Relaxed point defects in CdSnO3 (Pnma)

Each is one defect in a periodic cell, named by the atoms that it adds and removes. Nearby atoms may have rearranged, and its site needn't be the most stable one. Unless it was free, the lattice is the bulk crystal's, which may come from another functional.

O in place of one Cd atom (Cd15O49Sn16, charge +2), loosely relaxed in r2SCAN:
80
Lattice="0 0 10.9515 -5.6004 -7.9046 5.4757 5.6004 -7.9046 5.4757" pbc="T T T"
Sn -0.031 -3.959 2.77
O 0.232 -1.97 3.373
O 1.621 -4.451 3.88
O -1.159 -4.477 4.388
Cd 0.266 -5.938 5.4
Cd -0.25 -2.071 5.549
O -3.101 -5.927 6.058
O 2.592 -5.948 6.057
O -4.505 -8.386 6.506
O 1.17 -8.332 6.61
O 1.172 -3.506 6.608
O -1.665 -8.367 7.113
O 3.974 -8.365 7.087
O -1.633 -3.436 7.085
O -0.269 -5.917 7.589
Cd 2.585 -9.854 8.101
Sn -0.006 -11.664 8.209
Cd -3.077 -9.781 8.221
Sn -5.572 -7.89 8.23
Sn -0.013 -7.864 8.229
Cd 3.037 -5.965 8.238
Sn 0.025 -3.989 8.242
Sn 0.027 -0.196 8.221
Cd -2.538 -5.976 8.254
O 0.305 -9.794 8.889
O 0.308 -2.059 8.917
O 1.613 -12.371 9.222
O -3.829 -7.561 9.203
O 1.822 -4.411 9.309
O 1.601 -7.326 9.389
O -1.151 -12.436 9.725
O 4.32 -7.378 9.735
O -1.148 -7.446 9.893
O -1.067 -4.426 9.915
O 3.065 -9.875 10.297
O -2.495 -9.917 10.396
Cd 0.255 -13.846 10.843
Sn 2.787 -11.86 10.91
Cd 0.217 -5.969 10.924
Sn -2.832 -3.999 10.946
Sn -2.77 -11.88 10.956
Cd -0.286 -9.778 11.049
Sn -2.863 -7.868 10.971
Sn 2.787 -7.917 10.963
Sn 2.724 -3.927 11.074
Cd -0.311 -2.03 11.087
O -2.999 -5.926 11.588
O 2.524 -5.917 11.642
O 1.084 -11.369 11.902
O -4.48 -8.481 12.049
O 1.169 -8.423 12.099
O 1.075 -3.462 12.088
O -1.68 -8.421 12.605
O 3.95 -8.357 12.597
O -1.698 -3.497 12.615
O -1.657 -11.528 12.703
O -0.223 -13.835 13.084
O -0.247 -5.956 13.101
Sn 0.132 -11.9 13.606
Cd -3.004 -9.969 13.612
Cd 2.574 -9.911 13.63
Sn -0.022 -7.941 13.705
Cd -2.527 -5.923 13.75
Cd 2.969 -5.942 13.821
O 0.23 -9.961 14.316
O 1.84 -12.222 14.619
O -3.952 -7.414 14.716
O 1.638 -7.475 14.8
O 4.453 -7.335 15.175
O -1.128 -7.471 15.367
O -0.825 -12.532 15.799
O -2.467 -9.944 15.807
O 3.09 -9.879 15.814
O -0.154 -13.576 16.432
Sn -2.824 -7.922 16.411
Sn 2.824 -7.913 16.4
Cd -0.229 -9.759 16.501
O 1.144 -11.241 17.528
O -0.389 -13.631 17.725
O -1.736 -11.297 18.163

O in place of one Cd atom (Cd15O49Sn16, charge -2), loosely relaxed in r2SCAN:
80
Lattice="0 0 10.9515 -5.6004 -7.9046 5.4757 5.6004 -7.9046 5.4757" pbc="T T T"
Sn -0.003 -3.964 2.78
O 0.248 -1.992 3.409
O 1.699 -4.442 3.837
O -1.098 -4.489 4.424
Cd 0.278 -5.985 5.43
Sn -2.783 -3.977 5.46
Cd -0.256 -2.008 5.59
O -3.052 -5.957 6.078
O 2.556 -5.947 6.102
O -4.525 -8.367 6.549
O 1.064 -8.333 6.504
O 1.173 -3.524 6.594
O -1.687 -8.422 7.122
O -1.581 -3.435 7.053
O 3.887 -8.359 7.18
O -0.296 -5.955 7.613
Cd 2.553 -9.92 8.149
Cd -3.062 -9.859 8.2
Sn -0.014 -7.956 8.215
Sn -0.003 -3.968 8.241
Sn 5.594 -7.895 8.282
Cd -2.524 -6.026 8.263
Cd 3.038 -6.044 8.283
O 0.239 -9.923 8.825
O 0.271 -1.978 8.834
O -3.818 -7.579 9.193
O 1.702 -12.381 9.281
O 1.639 -7.476 9.308
O 1.61 -4.49 9.335
O 4.418 -7.446 9.847
O -1.09 -12.336 9.888
O -1.146 -7.463 9.864
O -1.034 -4.377 9.967
O 3.062 -9.908 10.328
O -2.532 -9.894 10.375
Cd 0.268 -13.862 10.873
Cd 0.201 -6.004 10.895
Sn -2.813 -4.012 10.948
Sn -2.758 -11.871 10.977
Cd -0.27 -9.907 11.019
Sn -2.861 -7.882 10.966
Sn 2.819 -7.907 10.962
Sn 2.68 -3.976 11.042
Cd -0.292 -1.974 11.021
O 2.421 -5.953 11.626
O -2.944 -5.939 11.577
O 1.147 -11.399 11.978
O 1.113 -8.408 12.009
O -4.44 -8.494 12.079
O 1.109 -3.385 12.119
O -1.571 -11.369 12.597
O -1.686 -8.368 12.622
O 3.902 -8.406 12.636
O -1.647 -3.499 12.626
O -0.207 -13.839 13.076
O -0.236 -5.946 13.107
Cd -3.027 -9.932 13.614
Cd 2.598 -9.931 13.647
Sn 0.139 -11.907 13.691
Sn -5.59 -7.891 13.661
Sn 0.016 -7.934 13.686
Cd -2.517 -5.968 13.756
Cd 3.083 -5.943 13.778
O 0.294 -9.895 14.282
O 2.037 -12.149 14.514
O -3.906 -7.447 14.761
O 1.694 -7.433 14.771
O -1.593 -12.408 15.116
O -1.116 -7.472 15.355
O 4.508 -7.491 15.389
O -0.209 -12.278 15.705
O -2.558 -9.92 15.823
O 3.069 -9.89 15.856
Sn -2.816 -7.948 16.423
Sn 2.804 -7.93 16.435
Cd -0.25 -9.948 16.487
O 1.262 -11.262 17.617
O -1.692 -11.395 18.092
O -0.322 -13.863 18.628
Sn 0.021 -11.927 19.112

O in place of one Cd atom (Cd15O49Sn16, charge -4), relaxed in r2SCAN:
80
Lattice="0 0 10.9515 -5.6004 -7.9046 5.4757 5.6004 -7.9046 5.4757" pbc="T T T"
Sn 0.005 -0.021 2.789
O 0.147 -2.033 3.387
O 1.678 -4.387 3.845
O -1.197 -4.48 4.385
Cd 0.238 -5.932 5.412
Sn 2.789 -7.921 5.52
Sn 2.789 -3.944 5.515
Cd -0.289 -1.92 5.567
O -3.111 -5.93 6.091
O 2.49 -5.931 6.114
O -4.668 -8.338 6.425
O 1.041 -8.322 6.521
O 1.051 -3.521 6.53
O -1.654 -8.48 7.029
O -1.65 -3.373 7.027
O 3.827 -8.264 7.247
O -0.422 -5.929 7.583
Cd 2.518 -9.926 8.09
Sn -0.056 -7.898 8.2
Sn -0.056 -3.957 8.197
Cd -3.026 -9.957 8.253
Cd -2.764 -5.929 8.302
Cd 3.126 -5.928 8.33
O 0.217 -9.894 8.789
O 0.215 -1.961 8.794
O -3.696 -7.953 8.947
O 1.645 -12.322 9.29
O 1.635 -7.412 9.266
O 1.628 -4.45 9.267
O -1.158 -12.339 9.883
O -1.115 -7.493 9.884
O 4.479 -7.526 9.889
O -1.116 -4.361 9.882
O 2.979 -9.884 10.298
O -3.917 -5.923 10.284
O -2.558 -9.893 10.46
Cd 0.193 -13.836 10.918
Sn 2.79 -7.89 10.917
Sn -2.93 -7.624 10.939
Sn -2.928 -4.219 10.934
Sn 2.79 -3.972 10.915
Sn 2.716 -11.815 10.973
Cd -0.347 -9.782 10.994
Cd 0.121 -5.925 10.96
Cd -0.344 -2.081 10.997
O 2.473 -5.931 11.519
O 0.924 -11.439 11.89
O -2.169 -5.92 11.93
O -4.427 -8.415 12.098
O 1.155 -8.428 12.054
O 1.156 -3.442 12.054
O -1.647 -8.436 12.561
O 3.893 -8.381 12.605
O -1.641 -3.415 12.569
O -1.769 -11.501 12.716
O -0.184 -13.84 13.132
O 0.13 -5.935 13.203
Cd -3.081 -9.847 13.555
Sn 0.003 -11.845 13.737
Cd 2.575 -9.798 13.731
Sn -0.029 -7.912 13.686
Cd 2.954 -5.935 13.729
Sn -0.027 -3.955 13.688
Cd -2.515 -5.931 13.983
O 0.123 -9.835 14.34
O 1.906 -11.802 14.408
O 1.688 -7.501 14.79
O -3.966 -7.426 14.782
O -1.144 -12.277 15.342
O -1.197 -7.386 15.335
O 4.446 -7.443 15.37
O -2.623 -9.884 15.767
O 3.036 -9.885 15.943
Sn -2.885 -7.951 16.449
Cd -0.291 -9.931 16.523
O 1.166 -11.346 17.566
O -1.702 -11.377 18.073
O -0.381 -13.837 18.631
Sn -0.034 -15.758 19.144
Sn -0.035 -11.913 19.14

O in place of one Cd atom (Cd15O49Sn16, charge +1, atomic moments summing to 0.9 μB), loosely relaxed in r2SCAN:
80
Lattice="0 0 10.9515 -5.6004 -7.9046 5.4757 5.6004 -7.9046 5.4757" pbc="T T T"
Sn -0.026 -3.962 2.764
O 0.236 -1.977 3.372
O 1.623 -4.456 3.879
O -1.162 -4.475 4.386
Cd 0.267 -5.95 5.397
Cd -0.258 -2.058 5.547
O -3.094 -5.931 6.056
O 2.594 -5.949 6.059
O -4.515 -8.376 6.5
O 1.151 -8.314 6.583
O 1.169 -3.508 6.597
O -1.671 -8.363 7.114
O 3.969 -8.364 7.08
O -1.635 -3.443 7.084
O -0.278 -5.916 7.588
Cd 2.585 -9.839 8.109
Sn -0.001 -11.684 8.191
Cd -3.075 -9.784 8.224
Sn -5.582 -7.892 8.237
Sn -0.008 -7.87 8.226
Cd 3.048 -5.984 8.249
Sn 0.025 -3.983 8.237
Sn 0.024 -0.172 8.198
Cd -2.541 -5.977 8.257
O 0.294 -9.805 8.88
O 0.304 -2.045 8.903
O 1.612 -12.383 9.228
O -3.826 -7.571 9.194
O 1.819 -4.412 9.297
O 1.607 -7.347 9.367
O -1.144 -12.429 9.734
O 4.346 -7.383 9.75
O -1.147 -7.452 9.888
O -1.066 -4.414 9.91
O 3.064 -9.877 10.301
O -2.492 -9.922 10.401
Cd 0.259 -13.844 10.844
Sn 2.779 -11.856 10.915
Cd 0.199 -5.962 10.924
Sn -2.764 -11.885 10.956
Cd -0.279 -9.786 11.042
Sn -2.861 -7.862 10.967
Sn 2.792 -7.898 10.953
Sn 2.735 -3.951 11.071
Cd -0.31 -2.036 11.084
O -2.981 -5.925 11.59
O 2.49 -5.923 11.643
O 1.08 -11.376 11.917
O -4.479 -8.48 12.038
O 1.167 -8.427 12.093
O 1.077 -3.463 12.08
O -1.683 -8.423 12.606
O 3.944 -8.364 12.594
O -1.689 -3.483 12.612
O -1.66 -11.528 12.709
O -0.217 -13.836 13.081
O -0.252 -5.957 13.11
Sn 0.122 -11.906 13.629
Cd -3.009 -9.965 13.613
Cd 2.565 -9.907 13.616
Sn -0.022 -7.941 13.698
Cd -2.525 -5.927 13.749
Cd 2.978 -5.942 13.805
O 0.226 -9.96 14.314
O 1.831 -12.239 14.631
O -3.951 -7.416 14.709
O 1.645 -7.476 14.789
O 4.459 -7.329 15.171
O -1.132 -7.475 15.361
O -0.846 -12.497 15.82
O -2.471 -9.95 15.809
O 3.092 -9.876 15.797
Sn 2.767 -11.902 16.424
Sn -2.826 -7.928 16.408
Sn 2.826 -7.915 16.397
O -0.142 -13.56 16.486
Cd -0.234 -9.773 16.504
O 1.166 -11.214 17.536
O -0.35 -13.622 17.826
O -1.741 -11.294 18.168

O in place of one Cd atom (Cd15O49Sn16, charge -1, atomic moments summing to 0.9 μB), loosely relaxed in r2SCAN:
80
Lattice="0 0 10.9515 -5.6004 -7.9046 5.4757 5.6004 -7.9046 5.4757" pbc="T T T"
Sn -0.013 -3.964 2.788
O 0.236 -1.983 3.419
O 1.714 -4.424 3.822
O -1.081 -4.501 4.434
Cd 0.277 -5.996 5.436
Sn -2.764 -3.968 5.442
Cd -0.249 -2.014 5.6
O -3.057 -5.946 6.065
O 2.555 -5.946 6.077
O -4.526 -8.361 6.544
O 1.087 -8.307 6.533
O 1.184 -3.517 6.603
O -1.695 -8.408 7.13
O -1.588 -3.448 7.068
O 3.893 -8.355 7.17
O -0.287 -5.945 7.627
Cd 2.548 -9.914 8.144
Cd -3.068 -9.855 8.216
Sn -0.018 -7.938 8.227
Cd 3.005 -6.071 8.246
Sn 0.016 -3.966 8.248
Sn 5.589 -7.894 8.283
Cd -2.529 -6.017 8.255
O 0.247 -9.913 8.799
O 0.271 -1.976 8.832
O 1.725 -12.355 9.248
O -3.827 -7.565 9.193
O 1.615 -7.454 9.34
O 1.695 -4.462 9.314
O 4.375 -7.372 9.805
O -1.075 -12.313 9.895
O -1.148 -7.476 9.876
O -1.025 -4.38 9.963
O 3.088 -9.894 10.318
O -2.525 -9.892 10.392
Cd 0.279 -13.871 10.837
Cd 0.178 -6.016 10.921
Sn -2.81 -4.004 10.943
Sn -2.753 -11.872 10.976
Cd -0.274 -9.865 10.982
Sn -2.87 -7.872 10.963
Sn 2.819 -7.903 10.96
Cd -0.297 -1.953 11.017
Sn 2.632 -3.958 11.077
O -2.958 -5.931 11.559
O 2.409 -5.935 11.636
O 1.151 -11.355 11.908
O 1.126 -8.427 12.041
O -4.447 -8.485 12.071
O 1.07 -3.359 12.131
O -1.685 -8.379 12.621
O 3.913 -8.401 12.621
O -1.674 -3.507 12.637
O -1.596 -11.413 12.653
O -0.204 -13.829 13.061
O -0.247 -5.958 13.127
Sn 0.182 -11.904 13.579
Cd -3.045 -9.916 13.605
Cd 2.616 -9.92 13.646
Sn 0.005 -7.959 13.699
Sn -5.586 -7.884 13.654
Cd -2.526 -5.966 13.734
Cd 3.082 -5.955 13.793
O 0.26 -9.969 14.338
O 1.99 -12.158 14.515
O -3.894 -7.453 14.752
O 1.689 -7.467 14.767
O -1.464 -12.526 15.253
O -1.098 -7.518 15.383
O 4.504 -7.488 15.373
O -0.222 -12.488 15.758
O -2.533 -9.954 15.815
O 3.075 -9.894 15.849
Sn -2.823 -7.949 16.423
Sn 2.811 -7.932 16.428
Cd -0.267 -9.858 16.541
O 1.209 -11.256 17.55
O -1.679 -11.369 18.061
O -0.326 -13.852 18.634
Sn 0.025 -11.916 19.11

O in place of one Cd atom (Cd15O49Sn16, charge -3, atomic moments summing to 0.9 μB), loosely relaxed in r2SCAN:
80
Lattice="0 0 10.9515 -5.6004 -7.9046 5.4757 5.6004 -7.9046 5.4757" pbc="T T T"
O 0.198 -2.015 3.37
O 1.68 -4.405 3.82
O -1.187 -4.468 4.369
Cd 0.245 -5.933 5.4
Sn 2.778 -7.92 5.498
Sn 2.778 -3.941 5.497
Cd -0.296 -1.937 5.554
O -3.108 -5.93 6.091
O 2.511 -5.929 6.104
O -4.624 -8.357 6.461
O 1.037 -8.318 6.505
O 1.036 -3.54 6.502
O -1.669 -8.453 7.05
O -1.668 -3.404 7.052
O 3.833 -8.309 7.209
O -0.377 -5.931 7.575
Cd 2.517 -9.915 8.113
Cd -3.059 -9.889 8.211
Sn -0.045 -7.903 8.195
Sn 5.582 -7.915 8.246
Sn -0.045 -3.956 8.193
Cd -2.663 -5.929 8.316
Cd 3.096 -5.929 8.317
O 0.222 -9.882 8.805
O 0.221 -1.976 8.807
O -3.734 -7.793 8.999
O 1.641 -12.328 9.294
O 1.632 -7.41 9.277
O 1.626 -4.453 9.278
O -1.153 -4.41 9.85
O -1.138 -12.295 9.907
O -1.149 -7.454 9.852
O 4.469 -7.512 9.873
O 3.003 -9.889 10.306
O -2.576 -9.874 10.412
O -3.962 -5.927 10.697
Cd 0.198 -13.834 10.897
Sn 2.799 -7.889 10.927
Sn -2.905 -7.756 10.947
Cd 0.169 -5.928 10.902
Sn -2.906 -4.104 10.946
Sn 2.799 -3.973 10.926
Sn 2.73 -11.83 10.966
Cd -0.332 -9.822 10.997
Cd -0.333 -2.042 10.999
O 2.474 -5.931 11.536
O 0.975 -11.409 11.938
O -2.225 -5.934 11.875
O 1.149 -8.421 12.038
O 1.144 -3.447 12.032
O -4.427 -8.469 12.11
O -1.638 -8.455 12.552
O 3.89 -8.4 12.611
O -1.639 -3.409 12.556
O -1.772 -11.46 12.69
O -0.224 -13.837 13.109
O -0.01 -5.933 13.143
Cd -3.084 -9.849 13.587
Sn -0.021 -11.852 13.722
Cd 2.537 -9.877 13.683
Sn -0.017 -7.913 13.673
Sn 5.564 -7.866 13.663
Cd 2.987 -5.936 13.734
Sn -0.014 -3.951 13.673
Cd -2.516 -5.93 13.97
O 0.189 -9.848 14.326
O 1.865 -11.968 14.473
O 1.667 -7.451 14.784
O -3.962 -7.435 14.773
O -1.142 -12.275 15.339
O -1.192 -7.395 15.319
O 4.455 -7.462 15.377
O -2.596 -9.88 15.78
O 3.026 -9.892 15.885
Sn -2.872 -7.937 16.441
Cd -0.297 -9.92 16.511
O 1.171 -11.295 17.583
O -1.706 -11.36 18.083
O -0.386 -13.835 18.661
Sn -0.036 -11.899 19.138

O in place of one Sn atom (Cd16O49Sn15, charge +2, atomic moments summing to 3.5 μB), loosely relaxed in r2SCAN:
80
Lattice="0 0 10.9515 -5.6004 -7.9046 5.4757 5.6004 -7.9046 5.4757" pbc="T T T"
O 0.508 -2.241 3.515
O 1.645 -4.389 3.865
O -1.178 -4.498 4.345
Cd 0.259 -5.869 5.42
Sn -2.706 -7.86 5.466
Sn -2.792 -3.972 5.475
Cd -0.306 -1.94 5.557
O -3.111 -5.952 6.127
O 2.536 -5.925 6.15
O 1.091 -8.389 6.514
O 1.118 -3.417 6.554
O -4.495 -8.362 6.752
O -1.664 -8.448 7.105
O 3.833 -8.434 7.094
O -1.65 -3.535 7.144
O -0.255 -5.936 7.595
O -4.91 -7.794 7.985
Cd -2.961 -9.956 8.17
Cd 2.501 -9.91 8.186
Sn -0.024 -7.91 8.181
Sn 0.061 -3.961 8.224
Cd 3.248 -6.271 8.274
Cd -2.467 -5.783 8.276
O 0.241 -9.88 8.816
O -3.856 -7.585 8.802
O 0.289 -1.968 8.839
O 1.783 -4.472 9.205
O 1.654 -12.349 9.312
O 1.656 -7.453 9.279
O -1.256 -7.368 9.797
O -1.147 -12.319 9.895
O 4.372 -7.36 9.911
O -1.103 -4.4 9.884
O 3.074 -9.882 10.358
O -2.516 -9.836 10.362
Cd 0.233 -5.955 10.827
Cd 0.233 -13.839 10.89
Sn 2.766 -3.975 10.934
Sn -2.792 -11.834 11.022
Cd -0.23 -9.968 10.994
Sn 2.741 -7.904 11.007
Cd -0.312 -1.947 11.044
Sn -2.749 -7.931 11.064
O -3.126 -5.95 11.508
O 2.434 -5.923 11.587
O -4.58 -8.255 11.905
O 0.995 -8.351 11.955
O 1.084 -3.445 12.002
O 1.182 -11.35 12.08
O -1.633 -11.193 12.586
O 3.881 -8.405 12.647
O -1.687 -3.398 12.599
O -1.795 -8.297 12.784
O -0.395 -13.655 13
O -0.345 -5.951 13.004
Cd 2.566 -9.955 13.613
Sn -0.04 -4.047 13.631
Sn -0.027 -11.787 13.714
Cd -3.064 -9.918 13.713
Sn 0.001 -7.89 13.69
Sn 5.581 -7.91 13.704
Cd 3.076 -5.836 13.736
Cd -2.606 -5.963 13.752
O 0.331 -9.832 14.329
O 1.684 -7.308 14.711
O 1.655 -12.38 14.778
O -3.961 -7.433 14.851
O -1.057 -12.191 15.445
O 4.502 -7.487 15.408
O -1.063 -7.395 15.369
O 3.045 -9.876 15.807
O -2.601 -9.85 15.893
Cd 0.198 -13.849 16.349
Sn 2.782 -11.856 16.426
Sn 2.731 -7.889 16.35
Cd -0.277 -9.947 16.506
O 1.135 -11.383 17.543
O -1.726 -11.49 18.126
O -0.278 -13.853 18.58
Sn -0.006 -11.878 19.172

O in place of one Sn atom (Cd16O49Sn15, charge -2), loosely relaxed in r2SCAN:
80
Lattice="0 0 10.9515 -5.6004 -7.9046 5.4757 5.6004 -7.9046 5.4757" pbc="T T T"
O 0.214 -1.945 3.646
O 1.666 -4.327 3.799
O -1.127 -4.441 4.396
Cd 0.212 -5.886 5.493
Cd -0.316 -2.058 5.802
O -3.125 -5.918 6.043
O 2.478 -5.868 5.983
O -4.435 -8.347 6.444
O 0.933 -8.216 6.392
O 1.145 -3.525 6.612
O 3.736 -8.249 6.931
O -1.698 -8.318 7.137
O -1.655 -3.543 7.128
O -0.297 -5.929 7.689
Cd 2.599 -9.782 8.13
Cd 3.137 -6.124 8.133
Cd -3.303 -9.501 8.16
Sn -0.002 -7.917 8.205
Cd -2.625 -5.927 8.217
Sn 0.025 -3.96 8.296
O 0.313 -9.876 8.782
O 4.95 -8.632 8.799
O 0.242 -1.969 8.869
O 1.753 -12.265 9.181
O 1.811 -7.529 9.216
O 1.729 -4.522 9.324
O -3.743 -7.401 9.356
O -1.053 -12.381 9.906
O -1.109 -4.447 9.917
O 4.693 -7.86 9.988
O -0.911 -7.548 10.001
O -2.51 -9.865 10.3
O 3.014 -9.93 10.368
Sn 2.735 -11.888 10.923
Sn -2.767 -11.811 10.925
Cd 0.314 -5.904 10.869
Cd -0.248 -9.892 10.962
Sn 2.761 -7.98 10.979
Sn -2.725 -7.876 10.974
Cd -0.332 -1.808 11.144
Cd 0.098 -14.233 11.279
O 2.588 -5.981 11.544
O -3.016 -5.869 11.597
O 1.094 -8.395 12.028
O 1.146 -11.3 12.073
O -4.418 -8.422 12.07
O 1.119 -3.427 12.052
O -1.676 -11.225 12.581
O 3.935 -8.44 12.595
O -1.611 -3.35 12.591
O -1.696 -8.316 12.661
O -0.257 -5.903 13.034
O -0.355 -13.673 13.284
Cd 2.526 -9.956 13.575
Cd -3.108 -9.832 13.606
Sn -0.051 -11.768 13.718
Sn -0.012 -7.876 13.682
Sn -0.012 -3.968 13.684
Cd -2.542 -5.933 13.763
Cd 3.115 -5.811 13.757
O 0.262 -9.817 14.337
O 1.691 -7.35 14.628
O -3.888 -7.448 14.692
O 1.704 -12.262 14.752
O 4.427 -7.366 15.235
O -1.136 -7.345 15.321
O -1.018 -12.243 15.508
O 3.037 -9.879 15.723
O -2.482 -9.896 15.769
Cd 0.385 -13.947 16.039
Sn 2.684 -7.889 16.286
Sn 2.81 -11.819 16.431
Sn -2.794 -7.913 16.373
Sn -2.775 -11.843 16.467
Cd -0.285 -9.923 16.53
O 1.184 -11.272 17.537
O -1.728 -11.352 18.175
O -0.237 -13.822 18.382
Sn 0.014 -15.753 19.133
Sn 0.017 -11.878 19.147

O in place of one Sn atom (Cd16O49Sn15, charge -4), loosely relaxed in r2SCAN:
80
Lattice="0 0 10.9515 -5.6004 -7.9046 5.4757 5.6004 -7.9046 5.4757" pbc="T T T"
O 0.294 -2.159 3.253
O 1.668 -4.577 3.905
O -1.185 -4.541 4.392
Cd -0.143 -1.64 5.251
Cd 0.246 -5.928 5.521
Sn 2.75 -3.951 5.555
O -5.02 -8.05 5.823
O -3.086 -5.902 5.984
O 2.563 -5.917 6.161
O 0.991 -8.212 6.459
O 0.973 -3.486 6.498
O -4.094 -8.133 7.002
O 3.757 -8.454 7.053
O -1.609 -8.421 7.133
O -1.796 -3.594 7.252
O -0.404 -5.925 7.694
Sn -0.033 -11.85 8.21
Cd 2.599 -9.873 8.211
Cd -3.158 -9.747 8.243
Sn 0.007 -7.878 8.242
Cd 3.5 -6.507 8.235
Cd -2.849 -6.005 8.175
Sn -0.041 -3.934 8.246
O 0.304 -9.873 8.811
O 0.206 -1.966 8.905
O 1.63 -12.293 9.323
O 1.727 -7.475 9.287
O 1.675 -4.446 9.271
O -3.801 -7.442 9.476
O -1.115 -12.244 9.937
O -0.935 -7.564 10.047
O -1.124 -4.386 9.95
O 4.447 -7.506 10.06
O -2.557 -9.897 10.399
O 3.087 -9.899 10.394
Cd 0.278 -5.861 10.858
Sn 2.77 -3.964 10.948
Cd 0.135 -13.761 11.012
Sn 2.799 -11.831 10.98
Cd -0.278 -9.876 10.994
Sn -2.722 -7.873 11.041
Sn 2.781 -7.9 11.034
Cd -0.417 -2.048 11.245
O 2.476 -5.923 11.621
O -3.042 -5.895 11.656
O 1.052 -3.575 11.974
O 1.115 -11.291 12.065
O -4.438 -8.418 12.105
O 1.131 -8.426 12.084
O -1.745 -11.255 12.657
O -1.649 -8.41 12.664
O 3.901 -8.398 12.693
O -1.724 -3.552 12.662
O -0.164 -13.638 13.147
O -0.263 -5.963 13.062
Cd 2.515 -9.903 13.616
Sn -0.075 -11.769 13.741
Cd -3.149 -9.836 13.663
Sn -0.005 -7.898 13.719
Sn 0.026 -4.037 13.731
Cd 3.093 -5.911 13.773
Cd -2.54 -5.831 13.81
O 0.236 -9.847 14.376
O -3.761 -7.503 14.58
O 1.676 -7.441 14.734
O 1.643 -12.305 14.817
O 4.357 -7.266 15.222
O -1.09 -7.427 15.389
O -1.062 -12.221 15.506
O 2.997 -9.899 15.781
O -2.578 -9.87 15.854
Cd 0.322 -13.956 16.165
Sn -2.807 -7.884 16.386
Sn 2.754 -7.905 16.391
Sn 2.76 -11.862 16.452
Cd -0.317 -9.858 16.567
O 1.113 -11.294 17.547
O -1.794 -11.394 18.19
O -0.228 -13.813 18.486
Sn 0.001 -15.796 19.195

O in place of one Sn atom (Cd16O49Sn15, charge -6), loosely relaxed in r2SCAN:
80
Lattice="0 0 10.9515 -5.6004 -7.9046 5.4757 5.6004 -7.9046 5.4757" pbc="T T T"
O -0.006 -0.01 2.734
O 0.365 -2.403 3.479
O 1.706 -4.721 3.888
O -1.201 -4.591 4.349
Cd -0.232 -1.571 5.27
Cd 0.288 -5.874 5.495
Sn 2.8 -3.953 5.475
O -4.439 -8.413 6.034
O -3.089 -5.925 6.022
O 2.561 -5.952 6.145
O 0.909 -8.266 6.413
O 1.046 -3.485 6.472
O 3.693 -8.606 6.958
O -1.766 -8.3 7.176
O -1.708 -3.612 7.181
O -0.299 -5.933 7.657
Cd -3.72 -9.063 8.123
Sn -0.041 -11.871 8.229
Cd 2.605 -9.989 8.222
Sn -0.002 -7.904 8.213
Cd -2.61 -5.821 8.207
Sn 0.039 -3.937 8.2
Sn 0 0.001 8.214
Cd 3.718 -6.749 8.3
O 0.296 -9.874 8.77
O 0.234 -1.974 8.872
O 1.708 -12.193 9.245
O 1.764 -7.507 9.25
O 1.699 -4.418 9.275
O -3.702 -7.208 9.466
O -1.157 -4.457 9.825
O -1.046 -12.326 9.957
O -0.914 -7.539 10.012
O -2.558 -9.858 10.284
O 3.086 -9.883 10.405
O 4.439 -7.395 10.389
Cd 0.295 -5.836 10.799
Cd -0.29 -9.934 10.933
Sn 2.799 -11.856 10.952
Sn -2.693 -7.889 11.009
Sn -2.8 -3.951 10.952
Sn 2.8 -3.951 10.952
Sn 2.705 -7.898 11.08
Cd 0.227 -14.239 11.165
Cd -0.377 -1.949 11.193
O -3.02 -5.884 11.635
O 2.417 -5.902 11.644
O 1.043 -3.57 11.922
O 1.03 -8.428 12.016
O 1.198 -11.217 12.078
O -4.429 -8.411 12.075
O -1.708 -11.096 12.541
O -1.646 -3.58 12.612
O -1.716 -8.316 12.714
O 3.822 -8.399 12.787
O -0.348 -13.416 12.966
O -0.252 -6 12.997
Cd 2.529 -9.982 13.61
Cd -3.154 -9.842 13.613
Sn -0.092 -11.677 13.704
Sn -0.001 -7.904 13.688
Sn 0.092 -4.133 13.676
Cd 3.155 -5.968 13.765
Cd -2.53 -5.824 13.767
O 0.25 -9.808 14.38
O -3.821 -7.408 14.589
O 1.718 -7.497 14.659
O 1.647 -12.228 14.769
O 4.43 -7.399 15.305
O -1.03 -7.379 15.36
O -1.043 -12.233 15.461
O -2.418 -9.905 15.734
O 3.019 -9.925 15.741
Cd 0.375 -13.858 16.183
Sn -2.704 -7.909 16.297
Sn 2.69 -7.921 16.366
Cd -0.296 -9.973 16.579
O 1.156 -11.351 17.554
O -1.702 -11.389 18.108
O -0.234 -13.833 18.507
